Relaxed structures: In0.5Ga0.5P/In0.6875Al0.1875Ga0.125P on GaAs(001)

Each layer is strained to the substrate's lattice, and an alloy is one quasirandom cell.

A superlattice of the two layers (Al4Ga15In29P48), relaxed in r2SCAN:
96
Lattice="7.9917 0 0 0 7.9917 0 0 0 34.5213" pbc="T T T"
Ga 3.992 4 0.639
Ga 3.995 7.989 0.635
In 7.984 0.005 0.711
Ga 7.989 3.998 0.66
P 2.002 4 1.935
P 5.982 4.054 1.979
P 2.126 0.005 2.051
P 5.86 7.919 2.096
Ga 5.944 5.948 3.43
In 2.05 2.042 3.517
In 5.949 2.03 3.51
In 2.036 5.958 3.511
P 7.86 5.991 4.818
P 0.002 1.99 4.967
P 4.122 5.883 4.95
P 4.003 2.109 5.102
Ga 4.043 4.042 6.434
In 7.952 4.037 6.42
In 4.037 7.949 6.43
In 7.943 7.941 6.426
P 2.109 4.109 7.783
P 5.887 4.002 7.904
P 1.996 7.877 7.901
P 5.989 0.004 8.023
Ga 2.043 5.954 9.245
In 2.041 2.033 9.251
Ga 5.951 2.038 9.271
Ga 5.959 5.963 9.257
P 0.003 5.879 10.486
P 7.884 2.118 10.601
P 4.005 5.993 10.627
P 4.107 1.992 10.742
In 7.957 7.955 11.926
Ga 4.034 4.032 11.988
Ga 7.952 4.042 11.956
Ga 4.045 7.947 12.019
P 1.987 4.004 13.205
P 6.003 4.116 13.348
P 2.073 7.989 13.303
P 5.938 7.867 13.446
In 1.991 2.032 14.774
In 6.006 2.024 14.786
In 1.988 5.965 14.788
Ga 6 5.961 14.851
P 4.068 5.987 16.214
P 3.994 2 16.267
P 0.006 2.087 16.331
P 7.92 5.904 16.28
Al 7.99 3.996 17.709
In 3.991 4.004 17.753
In 0.001 7.987 17.759
In 3.991 7.985 17.764
P 6.103 4.01 19.113
P 1.887 3.923 19.158
P 1.996 0.086 19.321
P 5.991 7.97 19.279
Ga 1.979 2.059 20.646
In 6.008 2.052 20.684
In 1.978 5.944 20.683
In 6.012 5.929 20.743
P 0.108 2.105 22.1
P 3.887 2.108 22.075
P 3.968 5.885 22.223
P 0.027 5.895 22.255
In 0.039 0.049 23.571
In 3.949 0.042 23.574
Al 0.035 3.955 23.57
Ga 3.95 3.952 23.564
P 5.992 3.965 24.822
P 1.99 3.888 24.945
P 6.002 0.001 25.031
P 1.981 0.101 25.155
In 6.017 2.049 26.468
Al 1.981 2.052 26.461
In 1.98 5.932 26.459
In 6.022 5.919 26.462
P 3.892 2.022 27.822
P 0.11 2.126 27.921
P 3.989 5.987 27.948
P 0.022 5.876 28.05
In 0.044 0.046 29.391
In 3.946 0.053 29.396
Al 0.046 3.956 29.426
In 3.954 3.959 29.412
P 6.086 3.965 30.751
P 5.992 0.023 30.85
P 1.913 3.888 30.905
P 1.993 0.121 31.004
In 1.995 5.971 32.344
In 5.994 5.958 32.295
Ga 1.995 2.037 32.4
In 5.993 2.029 32.352
P 3.923 2.013 33.822
P 0.074 2.088 33.793
P 7.976 5.908 33.832
P 4.007 5.986 33.858
